Crystal record: ZnAs2F12 (P-1)

The starting structure is a guess, made by putting other elements into another crystal's structure, and relaxing or resizing it with learned potentials.

Method
Structure relaxed by HSE06+D3 in the program VASP. Relaxed separately: r2SCAN+D3(BJ) (our DFT code) and the machine-learned potential PET-MAD-S 1.6+D3(BJ).

Computing times, on virtual CPUs of a shared AMD EPYC server
Method | k-points | One run
HSE06+D3 (VASP) | 3×3×2 | not given
r2SCAN+D3(BJ) (our DFT code) | 6×6×3 | 86 s on 1 CPU
r2SCAN (VASP) | 6×6×3 | not given
SCAN+rVV10 (VASP) | 6×6×3 | not given
PET-MAD-S 1.6+D3(BJ) | n/a | under 1 s on 1 CPU
One run is the wall time to compute the 15-atom cell from scratch, at fixed geometry with those k-points, plus any analysis of its bands, orbitals and charges, which differs between methods. Semilocal runs correct the energies, forces and stresses of HSE06+D3 (VASP) for a coarse k-mesh, and a single run's time leaves them out.

HSE06+D3 (VASP): In tests on layered crystals, this functional mostly had a layer's own lattice within 1%, but put the layers 2 to 3% too far apart. The HSE06+D3 k-mesh is coarse, which can put its gap about 0.05 eV off.

Properties
Band gap (eV): HSE06+D3 gives 6.84, r2SCAN+D3(BJ) gives 5.37
Formation energy (eV/atom): r2SCAN+D3(BJ) gives −2.343, PET-MAD-S 1.6+D3(BJ) gives −2.358
Volume per atom (Å³): HSE06+D3 gives 12.63, r2SCAN+D3(BJ) gives 11.98, PET-MAD-S 1.6+D3(BJ) gives 11.96
Harmonic-mean electron mass (m_e): r2SCAN+D3(BJ) gives 0.752

In HSE06+D3 the gap is indirect; the valence edge is mainly F p.

Stability
At 0 K, rVV10 in our DFT code finds no imaginary vibration at the zone centre, though PET-MAD-S 1.6+D3(BJ) finds almost no stiffness against one strain.

Structure
The crystal is triclinic (P-1). Its primitive cell in extended XYZ format, in Å:
15
Lattice="4.9535 0.0003 -0.0024 2.4603 4.6491 0.0121 0.0808 2.565 8.2346" pbc="T T T"
F 0.8 2.369 3.436
F 6.695 4.845 4.808
F 1.971 5.561 7.17
F 5.524 1.653 1.074
F 1.175 3.321 6.667
F 6.32 3.893 1.578
F 4.002 5.187 5.861
F 3.493 2.028 2.383
F 4.118 3.6 0.598
F 3.377 3.614 7.646
F 4.289 4.341 2.926
F 3.205 2.874 5.318
Zn 0 0 0
As 2.614 4.243 6.124
As 4.881 2.971 2.12